Relaxed point defects in Bi5La3O8I8 (P4mm)

Each is one defect in a periodic cell, named by the atoms that it adds and removes. Nearby atoms may have rearranged, and its site needn't be the most stable one. Unless it was free, the lattice is the bulk crystal's, which may come from another functional.

Pb in place of one Bi atom (Bi9I16La6O16Pb, charge +1), loosely relaxed in r2SCAN+rVV10:
48
Lattice="-8.106 -8.106 0 8.106 -8.106 0 0 -8.106 9.21" pbc="T T T"
O 0.008 -14.208 0.026
O -2.008 -12.16 0.03
O 2.011 -12.159 0.033
O -4.039 -10.12 0.023
O 0.001 -10.091 0.024
O 4.053 -10.119 0.019
O -6.102 -8.108 0.037
O -1.968 -8.107 0.021
O 1.973 -8.106 0.018
O 6.109 -8.108 0.031
O -4.04 -6.094 0.022
O 0 -6.124 0.021
O 4.054 -6.095 0.015
O -2.008 -4.055 0.031
O 2.01 -4.055 0.032
O 0.008 -2.006 0.028
Bi 0.001 -8.107 1.147
Pb 0.003 -16.214 1.287
La -4.057 -12.162 1.264
La 0 -12.16 1.295
La 4.052 -12.159 1.265
La -4.038 -8.107 1.286
La 4.043 -8.107 1.282
La 0 -4.057 1.294
I -2.032 -14.187 3.146
I 2.035 -14.177 3.141
I 2.038 -10.162 3.129
I -6.082 -10.145 3.145
I -2.022 -10.148 3.134
I 6.08 -10.137 3.142
I -2.028 -6.063 3.133
I 2.033 -6.054 3.128
I 0.006 -16.21 6.127
I -4.05 -12.171 6.134
I 4.058 -12.145 6.136
I 0.002 -8.105 6.142
I 0.007 -20.251 6.178
I -4.051 -16.213 6.187
I 4.044 -16.21 6.183
I 0.004 -12.182 6.179
Bi -2.031 -18.257 8.064
Bi 2.031 -18.253 8.066
Bi -6.101 -14.213 8.087
Bi -2.032 -14.172 8.063
Bi 2.031 -14.175 8.065
Bi 6.107 -14.207 8.087
Bi -1.997 -10.113 8.088
Bi 2.005 -10.106 8.088

Pb in place of one Bi atom (Bi9I16La6O16Pb, charge -1), relaxed in r2SCAN+rVV10:
48
Lattice="-8.106 -8.106 0 8.106 -8.106 0 0 -8.106 9.21" pbc="T T T"
O -0.004 -14.236 0.042
O 2.003 -12.162 0.043
O -1.996 -12.147 0.025
O -4.037 -10.104 0.015
O -0.013 -10.098 0.025
O 4.065 -10.125 0.016
O -6.128 -8.11 0.043
O -1.989 -8.124 0.027
O 6.137 -8.121 0.02
O -4.049 -6.103 0.033
O -2.018 -4.049 0.021
O -0.012 -1.973 0.017
O 1.974 -8.19 0.071
O -0.082 -6.134 0.068
O 4.158 -6.098 0.072
O 2.008 -3.954 0.077
Bi -0.007 -16.224 1.146
Bi 0.004 -8.102 1.141
La -4.061 -12.168 1.248
La -0.008 -12.158 1.289
La 4.054 -12.159 1.262
La -4.051 -8.114 1.287
La 4.044 -8.099 1.264
La 0.005 -4.063 1.266
I -2.022 -14.181 3.141
I 2.027 -14.162 3.14
I -6.072 -10.151 3.139
I -2.032 -10.156 3.111
I 2.04 -10.166 3.137
I 6.081 -10.148 3.107
I -2.041 -6.064 3.14
I 2.028 -6.067 3.113
I 0.025 -20.285 6.223
I -0.042 -16.256 6.16
I 4.104 -16.259 6.194
I -4.061 -16.196 6.215
I -4.066 -12.181 6.202
I -0.041 -12.122 6.201
I 4.11 -12.112 6.177
I 0.019 -8.088 6.167
Pb 2.027 -14.19 7.9
Bi -2.032 -18.246 8.04
Bi -2.036 -10.141 8.033
Bi 2.018 -18.224 8.068
Bi -6.081 -14.19 8.057
Bi -2.011 -14.192 8.066
Bi 6.058 -14.185 8.067
Bi 2.029 -10.163 8.065
